Relaxed structures: P4/mmm MnIr(110) on P-3m1 La2O3(01-11)

4 cells of MnIr(110) on 2 of La2O3(01-11), with [1-10] along [2-1-10]; the film is strained by +1.7% and −3.2% in the plane and +0.9% along its normal. The learned potential PET-MAD placed the film on the substrate, for up to three pairs of terminations. DFT then relaxed up to 6 Å on each side of the interface, with the rest of the substrate held and the rest of the film rigid, and the same atoms of each slab alone.

The strained slab of P4/mmm MnIr(110) alone (24 Ir and 24 Mn atoms), relaxed in r2SCAN+rVV10:
48
Lattice="3.9241 0 0 0 13.9259 0 0 0 23.04" pbc="T T F"
Mn 2.586 0.347 6.559
Mn 2.586 3.828 6.559
Mn 2.586 7.31 6.559
Mn 2.586 10.791 6.559
Ir 0.624 2.087 6.718
Ir 0.624 5.569 6.718
Ir 0.624 9.05 6.718
Ir 0.624 12.532 6.718
Mn 0.624 0.347 8.602
Ir 2.586 2.088 8.596
Mn 0.624 3.828 8.602
Ir 2.586 5.569 8.596
Mn 0.624 7.31 8.602
Ir 2.586 9.05 8.596
Mn 0.624 10.791 8.602
Ir 2.586 12.532 8.596
Mn 2.586 0.347 10.537
Mn 2.586 3.828 10.537
Mn 2.586 7.31 10.537
Mn 2.586 10.791 10.537
Ir 0.624 2.087 10.556
Ir 0.624 5.569 10.556
Ir 0.624 9.05 10.556
Ir 0.624 12.532 10.556
Mn 0.625 0.347 12.493
Ir 2.587 2.087 12.493
Mn 0.625 3.828 12.493
Ir 2.587 5.569 12.493
Mn 0.625 7.31 12.493
Ir 2.587 9.05 12.493
Mn 0.625 10.791 12.493
Ir 2.587 12.532 12.493
Mn 2.587 0.347 14.438
Ir 0.625 2.087 14.438
Mn 2.587 3.828 14.438
Ir 0.625 5.569 14.438
Mn 2.587 7.31 14.438
Ir 0.625 9.05 14.438
Mn 2.587 10.791 14.438
Ir 0.625 12.532 14.438
Mn 0.625 0.347 16.384
Ir 2.587 2.087 16.384
Mn 0.625 3.828 16.384
Ir 2.587 5.569 16.384
Mn 0.625 7.31 16.384
Ir 2.587 9.05 16.384
Mn 0.625 10.791 16.384
Ir 2.587 12.532 16.384
